Relaxed structures: I41/a SrZnF4(001) on P-31m PbSb2O6(10-12)

2 cells of SrZnF4(001) on 1 of PbSb2O6(10-12), with [100] along [1-210]; the film is strained by −1.9% and −2.1% in the plane and +2.3% along its normal. The learned potential PET-MAD placed the film on the substrate, for up to three pairs of terminations. DFT then relaxed up to 6 Å on each side of the interface, with the rest of the substrate held and the rest of the film rigid, and the same atoms of each slab alone.

The interface (56 F, 48 O, 8 Pb, 16 Sb, 14 Sr and 14 Zn atoms), relaxed in r2SCAN+rVV10:
156
Lattice="5.3133 0 0 0 10.6449 0 0 0 51.84" pbc="T T F"
O 2.01 6.441 6.643
O 3.21 9.744 6.564
Sb 2.952 7.926 7.236
O 1.049 0.903 7.368
Pb 2.6 4.227 7.699
O 4.58 7.273 7.844
O 3.675 1.866 7.937
Sb 2.655 0.141 8.202
O 2.054 8.884 8.69
O 0.671 3.404 8.84
Sb 0.031 1.456 8.959
O 4.318 10.419 9.256
O 3.611 4.772 9.772
O 1.678 0.772 9.861
Pb 5.303 8.169 9.86
O 1.007 5.769 10.329
Sb 0 4.079 10.626
O 4.684 2.213 10.709
O 3.289 7.26 11.229
Sb 2.641 5.4 11.429
O 1.64 3.695 11.701
O 1.008 8.787 12.107
Pb 2.657 1.4 12.187
O 4.305 4.657 12.266
O 3.664 9.747 12.665
Sb 2.657 8.048 12.957
O 2.016 6.166 13.143
O 0.641 0.611 13.543
Sb 0 9.374 13.728
O 4.305 7.675 14.021
O 3.664 2.12 14.42
Pb 0 5.378 14.499
O 1.649 8.635 14.578
O 1.008 3.08 14.978
Sb 0 1.381 15.27
O 4.672 10.144 15.456
O 3.297 4.589 15.855
Sb 2.657 2.707 16.041
O 1.649 1.008 16.333
O 1.008 6.099 16.733
Pb 2.657 9.356 16.812
O 4.305 1.968 16.891
O 3.664 7.058 17.291
Sb 2.657 5.359 17.583
O 2.016 3.477 17.768
O 0.641 8.567 18.168
Sb 0 6.685 18.354
O 4.305 4.986 18.646
O 3.664 10.077 19.045
Pb 0 2.689 19.124
O 1.649 5.946 19.203
O 1.012 0.382 19.605
Sb 0.001 9.331 19.887
O 4.673 7.468 20.079
O 3.28 1.881 20.499
Sb 2.656 0.005 20.664
O 1.632 8.979 20.996
O 0.973 3.365 21.361
O 4.312 9.931 21.512
Pb 2.726 6.737 21.59
O 3.656 4.35 21.866
Sb 2.632 2.677 22.199
O 1.997 0.768 22.409
O 0.643 5.868 22.727
Sb 5.29 3.99 22.964
O 4.243 2.316 23.305
O 3.532 7.457 23.749
Pb 0.128 10.56 23.693
O 1.62 3.239 23.833
Sb 5.169 6.715 24.329
O 0.781 8.357 24.499
O 4.556 4.807 24.598
F 1.835 0.177 25.601
F 1.424 5.955 25.585
F 4.722 1.385 25.778
Sr 3.091 3.095 25.931
Sr 2.671 8.551 26.03
F 4.461 6.873 26.241
Zn 0.511 0.517 27.104
F 4.719 9.521 27.306
F 4.704 4.173 27.445
Zn 0.483 5.795 27.367
F 1.746 1.966 27.796
F 1.757 7.26 27.949
F 1.883 10.007 28.292
F 4.416 1.388 28.443
F 1.905 4.683 28.357
F 4.505 6.602 28.726
Zn 2.902 0.648 29.357
Sr 0.264 3.183 29.506
Zn 2.895 5.928 29.522
Sr 0.246 8.586 29.484
F 1.563 1.368 30.511
F 4.091 10.245 30.492
F 4.067 4.814 30.593
F 1.557 6.743 30.584
F 4.185 2.298 31.378
F 1.494 4.02 31.385
F 4.185 7.621 31.378
F 1.494 9.342 31.385
Sr 0.187 0.502 32.406
Zn 2.844 3.163 32.434
Sr 0.187 5.824 32.406
Zn 2.844 8.486 32.434
F 1.94 1.831 33.464
F 3.752 4.49 33.466
F 1.94 7.153 33.464
F 3.752 9.813 33.466
F 4.597 1.833 34.311
F 1.096 4.489 34.309
F 4.597 7.155 34.311
F 1.096 9.812 34.309
Zn 0.188 3.164 35.341
Zn 0.188 8.487 35.341
Sr 2.844 0.503 35.369
Sr 2.844 5.825 35.369
F 1.528 2.298 36.397
F 4.15 4.02 36.39
F 1.528 7.621 36.397
F 4.15 9.343 36.39
F 4.15 1.359 37.291
F 1.528 4.959 37.284
F 4.15 6.681 37.291
F 1.528 10.282 37.284
Zn 0.188 0.502 38.34
Sr 2.844 3.163 38.312
Zn 0.188 5.824 38.34
Sr 2.844 8.485 38.312
F 1.096 1.829 39.372
F 4.597 4.492 39.37
F 1.096 7.152 39.372
F 4.597 9.814 39.37
F 3.739 1.849 40.231
F 1.954 4.473 40.233
F 3.739 7.171 40.231
F 1.954 9.795 40.233
Zn 2.843 0.505 41.247
Zn 2.843 5.827 41.247
Sr 0.186 3.164 41.289
Sr 0.186 8.486 41.289
F 1.482 1.36 42.278
F 4.192 4.958 42.282
F 1.482 6.682 42.278
F 4.192 10.281 42.282
F 4.181 2.257 43.223
F 1.489 4.06 43.234
F 4.181 7.579 43.223
F 1.489 9.383 43.234
Sr 0.18 0.501 44.215
Sr 0.18 5.824 44.215
Zn 2.84 3.159 44.275
Zn 2.84 8.482 44.275
F 1.819 1.889 45.215
F 3.87 4.422 45.216
F 1.819 7.212 45.215
F 3.87 9.744 45.216

The slab of P-31m PbSb2O6(10-12) alone (48 O, 8 Pb and 16 Sb atoms), relaxed in r2SCAN+rVV10:
72
Lattice="5.3133 0 0 0 10.6449 0 0 0 32" pbc="T T F"
O 3.21 9.744 6.912
O 2.01 6.441 6.991
Sb 2.952 7.926 7.583
O 1.049 0.903 7.715
Pb 2.6 4.227 8.046
O 4.58 7.273 8.192
O 3.675 1.866 8.284
Sb 2.655 0.141 8.549
O 2.054 8.884 9.038
O 0.671 3.404 9.188
Sb 0.031 1.456 9.306
O 4.318 10.419 9.603
O 3.611 4.772 10.119
O 1.678 0.772 10.208
Pb 5.303 8.169 10.207
O 1.007 5.769 10.676
Sb 0 4.079 10.973
O 4.684 2.213 11.056
O 3.289 7.26 11.576
Sb 2.641 5.4 11.776
O 1.64 3.695 12.048
Pb 2.657 1.4 12.534
O 1.008 8.787 12.455
O 4.305 4.657 12.613
O 3.664 9.747 13.013
Sb 2.657 8.048 13.305
O 2.016 6.166 13.49
O 0.641 0.611 13.89
Sb 0 9.374 14.076
O 4.305 7.675 14.368
O 3.664 2.12 14.767
Pb 0 5.378 14.847
O 1.649 8.635 14.926
O 1.008 3.08 15.325
Sb 0 1.381 15.617
O 4.672 10.144 15.803
O 3.297 4.589 16.203
Sb 2.657 2.707 16.388
O 1.649 1.008 16.68
O 1.008 6.099 17.08
O 4.305 1.968 17.238
Pb 2.657 9.356 17.159
O 3.664 7.058 17.638
Sb 2.657 5.359 17.93
O 2.016 3.477 18.116
O 0.641 8.567 18.515
Sb 0 6.685 18.701
O 4.305 4.986 18.993
O 3.664 10.077 19.393
Pb 0 2.689 19.472
O 1.649 5.946 19.551
O 1.02 0.392 19.954
Sb 0.016 9.337 20.226
O 4.683 7.478 20.42
O 3.286 1.876 20.934
Sb 2.658 0.012 21.029
O 1.646 8.972 21.328
O 0.979 3.318 21.775
Pb 2.665 6.573 21.78
O 4.354 9.953 21.876
O 3.646 4.32 22.383
Sb 2.628 2.638 22.679
O 1.997 0.693 22.807
O 0.596 5.857 22.924
Sb 0.002 3.953 23.425
O 4.294 2.238 23.703
O 3.388 7.455 23.795
Pb 0.062 10.496 23.948
O 1.606 3.199 24.259
Sb 5.024 6.816 24.385
O 0.651 8.311 24.937
O 4.775 5.007 25.062

The strained slab of I41/a SrZnF4(001) alone (56 F, 14 Sr and 14 Zn atoms), relaxed in r2SCAN+rVV10:
84
Lattice="5.3133 0 0 0 10.6449 0 0 0 33.6" pbc="T T F"
F 4.326 1.548 6.946
F 4.319 6.869 6.944
F 1.535 4.822 6.97
F 1.521 10.132 6.969
Zn 0.231 0.49 7.912
Sr 2.879 3.134 7.942
Zn 0.233 5.816 7.903
Sr 2.874 8.455 7.943
F 4.66 4.432 8.908
F 4.645 9.759 8.917
F 1.168 1.798 8.979
F 1.158 7.123 8.979
F 3.784 1.819 9.855
F 2.049 4.405 9.9
F 3.776 7.143 9.858
F 2.034 9.734 9.893
Zn 2.866 0.497 10.875
Sr 0.213 3.154 10.89
Zn 2.865 5.82 10.883
Sr 0.21 8.477 10.891
F 1.523 1.359 11.919
F 4.227 4.956 11.917
F 1.521 6.682 11.921
F 4.22 10.276 11.916
F 4.209 2.293 12.819
F 1.518 4.016 12.825
F 4.209 7.616 12.819
F 1.518 9.338 12.825
Sr 0.211 0.497 13.846
Sr 0.211 5.82 13.846
Zn 2.869 3.159 13.875
Zn 2.869 8.481 13.875
F 1.965 1.826 14.905
F 3.776 4.486 14.907
F 1.965 7.148 14.905
F 3.776 9.808 14.907
F 1.12 4.485 15.749
F 1.12 9.807 15.749
F 4.622 1.828 15.751
F 4.622 7.15 15.751
Sr 2.869 0.498 16.81
Zn 0.213 3.159 16.781
Sr 2.869 5.821 16.81
Zn 0.213 8.482 16.781
F 1.552 2.293 17.837
F 4.175 4.016 17.83
F 1.552 7.616 17.837
F 4.175 9.338 17.83
F 4.175 1.354 18.731
F 1.553 4.955 18.724
F 4.175 6.677 18.731
F 1.553 10.277 18.724
Zn 0.212 0.497 19.781
Sr 2.868 3.158 19.752
Zn 0.212 5.82 19.781
Sr 2.868 8.481 19.752
F 1.12 1.825 20.813
F 4.621 4.487 20.811
F 1.12 7.147 20.813
F 4.621 9.81 20.811
F 3.763 1.844 21.672
F 1.979 4.468 21.674
F 3.763 7.167 21.672
F 1.979 9.79 21.674
Zn 2.867 0.5 22.687
Sr 0.21 3.159 22.729
Zn 2.867 5.823 22.687
Sr 0.21 8.482 22.729
F 1.506 1.355 23.718
F 4.216 4.954 23.722
F 1.506 6.678 23.718
F 4.216 10.276 23.722
F 4.206 2.252 24.664
F 1.513 4.056 24.675
F 4.206 7.575 24.664
F 1.513 9.378 24.675
Sr 0.205 0.497 25.655
Zn 2.865 3.155 25.715
Sr 0.205 5.819 25.655
Zn 2.865 8.477 25.715
F 1.843 1.885 26.655
F 3.894 4.417 26.656
F 1.843 7.207 26.655
F 3.894 9.739 26.656
